Relaxed structures from a DFT study of these cases:
- a single Ru adatom on Cu(111)
- a 2-atom Ru cluster on Cu(111)
- a 3-atom Ru cluster on Cu(111)
- a 4-atom Ru cluster on Cu(111)
- a 5-atom Ru cluster on Cu(111)
- a 6-atom Ru cluster on Cu(111)

They can include metastable forms and reference structures, such as a clean host or a free molecule. Learned potentials proposed many of the starting structures, and made any amorphous part.

A slab (Cu64Ru6, net moment 3.4 μB), relaxed in r2SCAN+rVV10 with the first 32 atoms held:
70
Lattice="10.0709 0 0 5.0354 8.7217 0 0 0 24.7" pbc="T T F"
Cu 1.259 0.727 2
Cu 3.777 0.727 2
Cu 6.294 0.727 2
Cu 8.812 0.727 2
Cu 2.518 2.907 2
Cu 5.035 2.907 2
Cu 7.553 2.907 2
Cu 10.071 2.907 2
Cu 3.777 5.088 2
Cu 6.294 5.088 2
Cu 8.812 5.088 2
Cu 11.33 5.088 2
Cu 5.035 7.268 2
Cu 7.553 7.268 2
Cu 10.071 7.268 2
Cu 12.589 7.268 2
Cu 2.518 1.454 4.056
Cu 5.035 1.454 4.056
Cu 7.553 1.454 4.056
Cu 10.071 1.454 4.056
Cu 3.777 3.634 4.056
Cu 6.294 3.634 4.056
Cu 8.812 3.634 4.056
Cu 11.33 3.634 4.056
Cu 5.035 5.814 4.056
Cu 7.553 5.814 4.056
Cu 10.071 5.814 4.056
Cu 12.589 5.814 4.056
Cu 6.294 7.995 4.056
Cu 8.812 7.995 4.056
Cu 11.33 7.995 4.056
Cu 13.848 7.995 4.056
Cu 6.319 6.526 6.03
Cu 13.828 6.526 6.03
Cu 2.52 0.018 6.079
Cu 7.556 0.018 6.079
Cu 10.073 0.032 6.058
Cu 3.781 2.178 6.127
Cu 6.295 2.178 6.127
Cu 8.815 2.195 6.107
Cu 11.332 2.195 6.107
Cu 5.038 4.363 6.11
Cu 7.563 4.364 6.116
Cu 10.073 4.37 6.13
Cu 12.583 4.364 6.117
Cu 8.843 6.538 6.091
Cu 11.303 6.538 6.091
Cu 10.073 8.716 6.167
Cu 5.039 7.267 7.914
Cu 7.596 7.273 8.008
Cu 12.553 7.273 8.008
Cu 3.781 0.739 8.236
Cu 6.302 0.739 8.235
Cu 1.269 0.767 8.159
Cu 8.812 0.767 8.159
Cu 2.519 2.914 8.167
Cu 5.04 2.897 8.16
Cu 7.561 2.914 8.168
Cu 10.076 2.928 8.157
Cu 3.77 5.057 8.168
Cu 6.309 5.057 8.168
Cu 8.823 5.089 8.23
Cu 11.326 5.089 8.234
Cu 10.076 7.267 8.312
Ru 5.041 6.134 10.113
Ru 5.041 8.401 10.11
Ru 7.457 6.123 10.227
Ru 12.697 6.126 10.228
Ru 7.448 8.422 10.23
Ru 12.706 8.424 10.231

A slab (Cu64Ru6, net moment 12.5 μB), relaxed in r2SCAN+rVV10 with the first 32 atoms held:
70
Lattice="10.0709 0 0 5.0354 8.7217 0 0 0 24.7" pbc="T T F"
Cu 1.259 0.727 2
Cu 3.777 0.727 2
Cu 6.294 0.727 2
Cu 8.812 0.727 2
Cu 2.518 2.907 2
Cu 5.035 2.907 2
Cu 7.553 2.907 2
Cu 10.071 2.907 2
Cu 3.777 5.088 2
Cu 6.294 5.088 2
Cu 8.812 5.088 2
Cu 11.33 5.088 2
Cu 5.035 7.268 2
Cu 7.553 7.268 2
Cu 10.071 7.268 2
Cu 12.589 7.268 2
Cu 2.518 1.454 4.056
Cu 5.035 1.454 4.056
Cu 7.553 1.454 4.056
Cu 10.071 1.454 4.056
Cu 3.777 3.634 4.056
Cu 6.294 3.634 4.056
Cu 8.812 3.634 4.056
Cu 11.33 3.634 4.056
Cu 5.035 5.814 4.056
Cu 7.553 5.814 4.056
Cu 10.071 5.814 4.056
Cu 12.589 5.814 4.056
Cu 6.294 7.995 4.056
Cu 8.812 7.995 4.056
Cu 11.33 7.995 4.056
Cu 13.848 7.995 4.056
Cu 11.311 6.553 6.026
Cu 0.004 0.002 6.111
Cu 5.043 0.013 6.113
Cu 7.561 0.038 6.068
Cu 1.262 2.179 6.113
Cu 3.782 2.177 6.093
Cu 6.305 2.183 6.101
Cu 8.829 2.173 6.131
Cu 10.044 4.338 6.069
Cu 2.525 4.36 6.081
Cu 5.024 4.368 6.1
Cu 7.556 4.352 6.101
Cu 3.782 6.537 6.08
Cu 6.3 6.539 6.093
Cu 8.805 6.53 6.113
Cu 7.558 8.72 6.138
Cu 11.255 5.115 7.978
Cu 12.53 7.321 7.976
Cu 2.539 2.876 8.138
Cu 5.094 2.887 8.119
Cu 6.339 5.048 8.122
Cu 5.074 7.273 8.134
Cu 10.009 7.305 8.14
Cu 1.261 0.729 8.192
Cu 3.786 0.747 8.19
Cu 6.307 0.731 8.21
Cu 8.831 0.712 8.221
Cu 7.588 2.889 8.162
Cu 10.098 2.904 8.223
Cu 3.719 5.126 8.188
Cu 8.814 5.078 8.209
Cu 7.539 7.252 8.191
Ru 11.438 6.486 10.1
Ru 3.954 3.579 10.239
Ru 11.657 4.066 10.182
Ru 5.182 5.718 10.24
Ru 13.638 7.517 10.178
Ru 13.166 5.495 11.718

A slab (Cu64Ru6, net moment 2.6 μB), relaxed in RPBE with the first 32 atoms held:
70
Lattice="10.3891 0 0 5.1946 8.9972 0 0 0 25.4805" pbc="T T F"
Cu 1.299 0.75 2.063
Cu 3.896 0.75 2.063
Cu 6.493 0.75 2.063
Cu 9.091 0.75 2.063
Cu 2.598 2.999 2.063
Cu 5.194 2.999 2.063
Cu 7.792 2.999 2.063
Cu 10.389 2.999 2.063
Cu 3.896 5.249 2.063
Cu 6.493 5.249 2.063
Cu 9.091 5.249 2.063
Cu 11.688 5.249 2.063
Cu 5.194 7.498 2.063
Cu 7.792 7.498 2.063
Cu 10.389 7.498 2.063
Cu 12.987 7.498 2.063
Cu 2.598 1.5 4.184
Cu 5.194 1.5 4.184
Cu 7.792 1.5 4.184
Cu 10.389 1.5 4.184
Cu 3.896 3.749 4.184
Cu 6.493 3.749 4.184
Cu 9.091 3.749 4.184
Cu 11.688 3.749 4.184
Cu 5.194 5.998 4.184
Cu 7.792 5.998 4.184
Cu 10.389 5.998 4.184
Cu 12.987 5.998 4.184
Cu 6.493 8.248 4.184
Cu 9.091 8.248 4.184
Cu 11.688 8.248 4.184
Cu 14.286 8.248 4.184
Cu 10.389 0.038 6.235
Cu 6.523 6.73 6.212
Cu 14.255 6.73 6.212
Cu 2.596 0.011 6.273
Cu 7.793 0.011 6.273
Cu 3.895 2.241 6.313
Cu 6.494 2.241 6.313
Cu 9.091 2.264 6.29
Cu 11.687 2.264 6.29
Cu 5.194 4.501 6.296
Cu 7.801 4.502 6.301
Cu 10.389 4.52 6.326
Cu 12.977 4.502 6.301
Cu 9.115 6.749 6.285
Cu 11.663 6.749 6.285
Cu 5.195 0.001 6.36
Cu 5.195 7.5 8.122
Cu 7.83 7.502 8.285
Cu 12.948 7.502 8.285
Cu 1.307 0.798 8.408
Cu 9.082 0.798 8.408
Cu 2.595 3.006 8.402
Cu 5.194 2.977 8.394
Cu 7.794 3.006 8.402
Cu 10.389 3.032 8.392
Cu 3.882 5.212 8.419
Cu 6.507 5.212 8.419
Cu 3.882 0.751 8.511
Cu 6.507 0.751 8.511
Cu 9.083 5.258 8.509
Cu 11.695 5.258 8.509
Cu 10.389 7.494 8.522
Ru 5.194 6.35 10.347
Ru 5.194 8.653 10.344
Ru 7.6 6.342 10.555
Ru 13.178 6.342 10.555
Ru 7.595 8.667 10.554
Ru 13.183 8.667 10.554

A slab (Cu64Ru6, net moment 2.2 μB), relaxed in PBEsol with the first 32 atoms held:
70
Lattice="10.08 0 0 5.04 8.7295 0 0 0 24.7222" pbc="T T F"
Cu 1.26 0.728 2.002
Cu 3.78 0.728 2.002
Cu 6.3 0.728 2.002
Cu 8.82 0.728 2.002
Cu 2.52 2.91 2.002
Cu 5.04 2.91 2.002
Cu 7.56 2.91 2.002
Cu 10.08 2.91 2.002
Cu 3.78 5.093 2.002
Cu 6.3 5.093 2.002
Cu 8.82 5.093 2.002
Cu 11.34 5.093 2.002
Cu 5.04 7.275 2.002
Cu 7.56 7.275 2.002
Cu 10.08 7.275 2.002
Cu 12.6 7.275 2.002
Cu 2.52 1.455 4.06
Cu 5.04 1.455 4.06
Cu 7.56 1.455 4.06
Cu 10.08 1.455 4.06
Cu 3.78 3.637 4.06
Cu 6.3 3.637 4.06
Cu 8.82 3.637 4.06
Cu 11.34 3.637 4.06
Cu 5.04 5.819 4.06
Cu 7.56 5.819 4.06
Cu 10.08 5.819 4.06
Cu 12.6 5.819 4.06
Cu 6.3 8.002 4.06
Cu 8.82 8.002 4.06
Cu 11.34 8.002 4.06
Cu 13.861 8.002 4.06
Cu 6.323 6.529 6.033
Cu 13.837 6.529 6.033
Cu 2.522 0.018 6.086
Cu 7.559 0.018 6.086
Cu 10.081 0.034 6.061
Cu 3.782 2.177 6.133
Cu 6.299 2.177 6.133
Cu 8.821 2.199 6.11
Cu 11.34 2.199 6.11
Cu 5.04 4.363 6.111
Cu 7.569 4.367 6.12
Cu 10.08 4.377 6.138
Cu 12.591 4.367 6.121
Cu 8.849 6.543 6.1
Cu 11.311 6.543 6.101
Cu 10.08 8.723 6.178
Cu 5.041 7.276 7.911
Cu 7.597 7.28 8.017
Cu 12.564 7.279 8.017
Cu 1.269 0.774 8.161
Cu 8.814 0.774 8.161
Cu 2.519 2.916 8.171
Cu 5.041 2.898 8.162
Cu 7.563 2.916 8.171
Cu 10.081 2.934 8.159
Cu 3.77 5.057 8.171
Cu 6.311 5.057 8.17
Cu 8.823 5.093 8.248
Cu 3.783 0.737 8.258
Cu 6.301 0.737 8.256
Cu 11.335 5.094 8.252
Cu 10.08 7.271 8.332
Ru 5.042 6.143 10.091
Ru 5.042 8.412 10.087
Ru 7.428 6.137 10.216
Ru 12.738 6.138 10.217
Ru 7.424 8.422 10.217
Ru 12.739 8.423 10.217

A slab (Cu64Ru6, net moment 8.9 μB), relaxed in RPBE with the first 32 atoms held:
70
Lattice="10.3891 0 0 5.1946 8.9972 0 0 0 25.4805" pbc="T T F"
Cu 1.299 0.75 2.063
Cu 3.896 0.75 2.063
Cu 6.493 0.75 2.063
Cu 9.091 0.75 2.063
Cu 2.598 2.999 2.063
Cu 5.194 2.999 2.063
Cu 7.792 2.999 2.063
Cu 10.389 2.999 2.063
Cu 3.896 5.249 2.063
Cu 6.493 5.249 2.063
Cu 9.091 5.249 2.063
Cu 11.688 5.249 2.063
Cu 5.194 7.498 2.063
Cu 7.792 7.498 2.063
Cu 10.389 7.498 2.063
Cu 12.987 7.498 2.063
Cu 2.598 1.5 4.184
Cu 5.194 1.5 4.184
Cu 7.792 1.5 4.184
Cu 10.389 1.5 4.184
Cu 3.896 3.749 4.184
Cu 6.493 3.749 4.184
Cu 9.091 3.749 4.184
Cu 11.688 3.749 4.184
Cu 5.194 5.998 4.184
Cu 7.792 5.998 4.184
Cu 10.389 5.998 4.184
Cu 12.987 5.998 4.184
Cu 6.493 8.248 4.184
Cu 9.091 8.248 4.184
Cu 11.688 8.248 4.184
Cu 14.286 8.248 4.184
Cu 11.67 6.758 6.213
Cu 5.201 0.004 6.301
Cu 7.801 0.041 6.251
Cu 3.903 2.246 6.28
Cu 9.112 2.237 6.32
Cu 1.302 2.25 6.302
Cu 6.5 2.256 6.286
Cu 2.606 4.497 6.269
Cu 5.178 4.508 6.293
Cu 7.79 4.489 6.286
Cu 10.358 4.47 6.251
Cu 3.902 6.742 6.269
Cu 6.5 6.744 6.28
Cu 9.09 6.74 6.301
Cu 5.196 8.994 6.302
Cu 7.795 8.995 6.318
Cu 11.595 5.27 8.213
Cu 12.922 7.568 8.213
Cu 1.3 0.749 8.429
Cu 3.908 0.765 8.426
Cu 6.502 0.762 8.444
Cu 2.626 2.959 8.394
Cu 5.252 2.982 8.381
Cu 7.83 2.977 8.398
Cu 6.537 5.208 8.38
Cu 9.084 5.235 8.444
Cu 3.811 5.298 8.449
Cu 5.244 7.493 8.394
Cu 7.785 7.481 8.426
Cu 10.338 7.527 8.422
Cu 9.111 0.721 8.492
Cu 10.425 2.996 8.492
Ru 11.885 6.634 10.369
Ru 4.063 3.736 10.528
Ru 12.108 4.23 10.456
Ru 5.29 5.859 10.527
Ru 14.078 7.642 10.456
Ru 13.601 5.643 12.056

A slab (Cu64Ru6, net moment 5 μB), relaxed in PBEsol with the first 32 atoms held:
70
Lattice="10.08 0 0 5.04 8.7295 0 0 0 24.7222" pbc="T T F"
Cu 1.26 0.728 2.002
Cu 3.78 0.728 2.002
Cu 6.3 0.728 2.002
Cu 8.82 0.728 2.002
Cu 2.52 2.91 2.002
Cu 5.04 2.91 2.002
Cu 7.56 2.91 2.002
Cu 10.08 2.91 2.002
Cu 3.78 5.093 2.002
Cu 6.3 5.093 2.002
Cu 8.82 5.093 2.002
Cu 11.34 5.093 2.002
Cu 5.04 7.275 2.002
Cu 7.56 7.275 2.002
Cu 10.08 7.275 2.002
Cu 12.6 7.275 2.002
Cu 2.52 1.455 4.06
Cu 5.04 1.455 4.06
Cu 7.56 1.455 4.06
Cu 10.08 1.455 4.06
Cu 3.78 3.637 4.06
Cu 6.3 3.637 4.06
Cu 8.82 3.637 4.06
Cu 11.34 3.637 4.06
Cu 5.04 5.819 4.06
Cu 7.56 5.819 4.06
Cu 10.08 5.819 4.06
Cu 12.6 5.819 4.06
Cu 6.3 8.002 4.06
Cu 8.82 8.002 4.06
Cu 11.34 8.002 4.06
Cu 13.861 8.002 4.06
Cu 11.315 6.562 6.028
Cu 5.047 0.002 6.133
Cu 10.081 0.005 6.114
Cu 7.569 0.051 6.068
Cu 3.792 2.175 6.106
Cu 6.307 2.187 6.115
Cu 8.834 2.174 6.134
Cu 11.336 2.179 6.114
Cu 10.04 4.332 6.068
Cu 2.528 4.357 6.063
Cu 5.033 4.369 6.111
Cu 7.559 4.356 6.116
Cu 3.791 6.544 6.063
Cu 6.312 6.541 6.106
Cu 8.822 6.54 6.133
Cu 7.565 8.727 6.14
Cu 11.257 5.107 7.946
Cu 12.548 7.34 7.946
Cu 2.538 2.873 8.123
Cu 3.705 5.134 8.129
Cu 5.08 7.277 8.124
Cu 1.262 0.726 8.189
Cu 3.794 0.743 8.194
Cu 6.314 0.734 8.223
Cu 8.842 0.723 8.244
Cu 5.098 2.895 8.167
Cu 7.594 2.89 8.172
Cu 10.096 2.894 8.245
Cu 6.341 5.049 8.168
Cu 8.821 5.077 8.223
Cu 7.553 7.255 8.193
Cu 10.039 7.298 8.22
Ru 11.679 6.353 10.043
Ru 11.589 4.002 10.136
Ru 13.669 7.608 10.137
Ru 3.845 3.67 10.201
Ru 5.038 5.746 10.201
Ru 13.204 5.468 11.713
